Relaxed point defects in NbPd2 (Immm)

Each is one defect in a periodic cell, named by the atoms that it adds and removes. Nearby atoms may have rearranged, and its site needn't be the most stable one. Unless it was free, the lattice is the bulk crystal's, which may come from another functional.

One Nb vacancy (Nb15Pd32), relaxed in r2SCAN:
47
Lattice="-5.6547 7.86 0 -5.6547 -7.86 0 5.6547 0 8.4103" pbc="T T T"
Nb -5.655 -3.876 0
Nb -2.827 -3.93 0
Nb -8.657 0 0
Nb -5.655 0 0
Nb -2.652 0 0
Nb -5.655 3.876 0
Nb -2.827 3.93 0
Pd -4.268 -5.904 1.385
Pd -1.387 -1.956 1.385
Pd -7.089 -1.923 1.392
Pd -4.22 -1.923 1.392
Pd -7.089 1.923 1.392
Pd -4.22 1.923 1.392
Pd -1.387 1.956 1.385
Pd -4.268 5.904 1.385
Pd -5.655 -3.913 2.801
Pd -2.827 -3.93 2.795
Pd -8.509 0 2.806
Pd -5.655 0 2.806
Pd -2.8 0 2.806
Pd 0 0 2.817
Pd -5.655 3.913 2.801
Pd -2.827 3.93 2.795
Nb -4.241 -5.891 4.194
Nb -1.413 -5.891 4.217
Nb -4.241 -1.969 4.217
Nb -1.413 -1.969 4.194
Nb -4.241 1.969 4.217
Nb -1.413 1.969 4.194
Nb -4.241 5.891 4.194
Nb -1.413 5.891 4.217
Pd -2.827 -3.93 5.615
Pd 0 -3.913 5.61
Pd -5.655 0 5.593
Pd -2.855 0 5.604
Pd 0 0 5.604
Pd 2.855 0 5.604
Pd -2.827 3.93 5.615
Pd 0 3.913 5.61
Pd -1.387 -5.904 7.025
Pd -4.268 -1.956 7.025
Pd -1.434 -1.923 7.018
Pd 1.434 -1.923 7.018
Pd -1.434 1.923 7.018
Pd 1.434 1.923 7.018
Pd -4.268 1.956 7.025
Pd -1.387 5.904 7.025
